Relaxed surfaces of Ca4Tb3PrAl4Te16 (P1)

Miller indices refer to the conventional cell with roughly a = 15.4 Å, b = 8.9 Å, c = 7.2 Å, alpha = 90.1°, beta = 89.9°, gamma = 89.7°. A slab's termination, or an adsorbate's site, needn't be the most stable one. Unless it was free, the lattice is the bulk crystal's, which may come from another functional.

A (100) slab (4 Al, 4 Ca, 1 Pr, 3 Tb and 16 Te atoms), relaxed in r2SCAN+rVV10 with the first 12 atoms held:
28
Lattice="7.1623 0 0 -0.0026 8.9514 0 0 0 30.6427" pbc="T T F"
Te 5.355 6.675 12.652
Al 0.718 2.209 12.797
Te 5.276 2.203 12.869
Te 1.789 0.131 14.01
Te 1.794 4.278 14.017
Pr 0.076 6.689 15.281
Ca 3.614 2.194 15.607
Te 5.39 4.561 16.713
Te 5.328 8.748 16.668
Te 1.755 6.665 17.921
Al 4.355 6.666 17.939
Te 1.819 2.282 18.125
Te 5.044 4.746 8.862
Te 5.046 8.602 8.865
Ca 6.163 2.2 9.797
Te 1.681 6.678 10.106
Al 6.248 6.672 10.14
Te 1.902 2.201 10.376
Tb 3.457 4.611 11.456
Tb 3.458 8.742 11.456
Ca 7.067 0.191 19.338
Tb 7.054 4.226 19.401
Te 5.487 6.683 20.301
Al 2.665 2.241 20.675
Te 5.232 2.28 20.673
Ca 2.64 6.778 21.097
Te 1.468 4.215 21.933
Te 1.49 0.35 21.981

A (101) slab (8 Al, 8 Ca, 2 Pr, 6 Tb and 32 Te atoms), relaxed in r2SCAN+rVV10 with the first 20 atoms held:
56
Lattice="8.9514 0 0 0.0776 16.9842 0 0 0 28.268" pbc="T T F"
Te 6.742 15.056 11.908
Te 2.359 15.214 12.051
Ca 2.269 3.607 12.472
Ca 2.27 12.174 12.616
Al 6.746 6.092 12.875
Te 6.751 8.759 12.947
Te 2.279 8.99 12.966
Te 0.209 1.576 13.616
Te 4.384 1.551 13.559
Al 2.271 0.022 13.995
Al 6.742 13.975 14.273
Te 8.824 12.412 14.62
Te 4.637 12.427 14.693
Te 6.749 5.005 15.249
Te 2.276 5.195 15.236
Al 2.284 7.826 15.297
Ca 6.774 1.808 15.591
Pr 6.765 10.348 15.765
Te 6.744 15.733 16.194
Te 2.355 15.896 16.336
Te 8.867 15.413 7.998
Te 4.573 15.47 8.117
Al 6.751 16.76 8.16
Te 6.749 7.979 8.732
Te 2.274 8.132 8.68
Ca 6.736 4.989 9.333
Al 2.272 10.565 9.267
Pr 6.745 13.523 9.345
Te 6.678 1.867 9.585
Te 2.294 2.07 9.765
Te 0.141 11.505 10.263
Te 4.405 11.502 10.266
Ca 0.135 0.149 10.845
Tb 4.258 0.205 10.838
Tb 4.597 8.349 10.809
Tb 8.903 8.348 10.808
Te 4.624 5.408 11.481
Te 8.864 5.404 11.472
Te 0.198 8.513 16.744
Te 4.377 8.502 16.727
Tb 0.138 5.509 17.422
Tb 4.415 5.503 17.421
Tb 4.662 13.886 17.437
Ca 8.939 13.908 17.441
Te 4.607 2.406 17.933
Te 8.899 2.414 17.948
Te 6.704 11.89 18.394
Te 2.339 12.095 18.64
Al 6.749 3.332 18.919
Ca 2.302 8.988 18.906
Ca 2.267 0.438 18.974
Te 6.75 5.788 19.497
Te 2.278 6.003 19.485
Al 2.33 14.227 20.077
Te 4.533 15.452 20.122
Te 0.202 15.511 20.238

A (10-1) slab (8 Al, 8 Ca, 2 Pr, 6 Tb and 32 Te atoms), relaxed in r2SCAN+rVV10 with the first 20 atoms held:
56
Lattice="8.9514 0 0 0.0734 16.979 0 0 0 28.3162" pbc="T T F"
Te 2.277 10.415 11.883
Te 6.749 10.252 12.047
Ca 6.774 4.777 12.572
Pr 6.763 13.43 12.647
Al 2.271 2.406 12.91
Te 2.355 16.744 13.028
Te 6.738 16.533 13.057
Te 4.659 6.963 13.603
Te 8.841 6.98 13.609
Al 6.744 8.478 14.041
Al 2.282 11.448 14.275
Te 0.204 12.999 14.735
Te 4.351 13.008 14.737
Te 6.667 3.267 15.301
Te 2.277 3.481 15.267
Al 6.665 0.666 15.408
Ca 2.267 6.569 15.682
Ca 2.266 15.217 15.717
Te 2.274 9.706 16.248
Te 6.747 9.594 16.402
Te 0.112 9.981 8.162
Te 4.455 9.997 8.174
Al 2.287 8.743 8.265
Te 6.663 0.321 8.672
Te 2.288 0.502 8.662
Ca 2.255 3.418 9.348
Ca 2.274 11.998 9.269
Al 6.753 14.897 9.273
Te 2.279 6.62 9.719
Te 6.753 6.519 9.892
Te 4.613 13.933 10.306
Te 8.852 13.857 10.268
Ca 0.087 0.104 10.812
Tb 4.318 0.125 10.756
Tb 4.641 8.348 10.875
Tb 8.864 8.351 10.871
Te 0.185 3.13 11.52
Te 4.4 3.076 11.487
Te 4.604 16.946 16.845
Te 8.858 16.912 16.8
Tb 4.524 3.011 17.462
Ca 8.899 3.028 17.466
Tb 0.176 11.555 17.461
Tb 4.366 11.558 17.456
Te 4.413 6.085 18.021
Te 0.16 6.174 18.047
Te 2.27 13.47 18.388
Te 6.744 13.322 18.619
Pr 6.767 16.564 18.923
Al 2.255 5.171 19.038
Ca 6.752 7.973 19
Te 6.618 2.464 19.639
Te 2.276 2.747 19.637
Al 6.735 11.199 20.083
Te 4.559 9.972 20.173
Te 8.918 9.993 20.191

A (11-1) slab (8 Al, 8 Ca, 2 Pr, 6 Tb and 32 Te atoms), relaxed in r2SCAN+rVV10 with the first 19 atoms held:
56
Lattice="11.4625 0 0 4.5289 16.3641 0 0 0 26.0677" pbc="T T F"
Pr 7.285 15.041 11.031
Te 11.829 9.939 11.311
Te 10.223 13.792 11.312
Te 3.786 1.611 11.385
Te 2.023 5.724 11.443
Al 6.756 10.049 12.157
Te 4.481 9.097 13.025
Te 14.018 13.202 13.043
Te 7.645 0.936 13.211
Te 6.037 4.841 13.208
Al 5.411 2.315 13.289
Ca 8.968 3.833 13.556
Tb 11.225 11.916 13.587
Te 11.866 2.747 13.939
Al 12.486 5.315 13.856
Te 10.252 6.662 13.911
Te 8.389 10.755 14.068
Te 6.475 14.816 14.138
Al 4.187 13.822 14.977
Te 9.516 11.164 7.713
Te 1.566 2.977 7.869
Te 7.646 15.3 7.895
Ca 4.547 1.85 8.34
Al 1.25 0.546 8.382
Te 7.486 0.829 8.479
Te 5.734 4.727 8.558
Te 4.18 9.007 8.64
Tb 6.954 10.077 8.693
Te 13.397 12.882 8.786
Al 7.627 3.221 9.217
Al 11.115 11.903 9.581
Te 11.366 0.022 10.52
Te 9.662 4.18 10.454
Te 7.829 8.141 10.733
Tb 3.209 10.937 10.741
Te 6.107 12.123 10.668
Ca 4.941 6.814 10.803
Ca 12.914 15.241 10.768
Tb 0.984 2.941 10.917
Ca 10.736 7.076 10.942
Te 4.434 1.833 15.773
Ca 1.437 0.869 15.949
Te 2.598 5.938 15.859
Te 12.14 9.974 15.889
Te 10.415 13.994 15.884
Ca 3.884 8.818 15.998
Tb 5.501 4.845 16.095
Tb 7.501 12.65 16.109
Pr 7.469 0.72 16.206
Ca 9.126 8.508 16.19
Te 4.735 11.857 16.631
Te 14.819 15.744 16.599
Te 8.208 3.565 16.728
Te 6.396 7.491 17.076
Al 10.784 11.746 17.078
Te 8.78 10.977 18.368
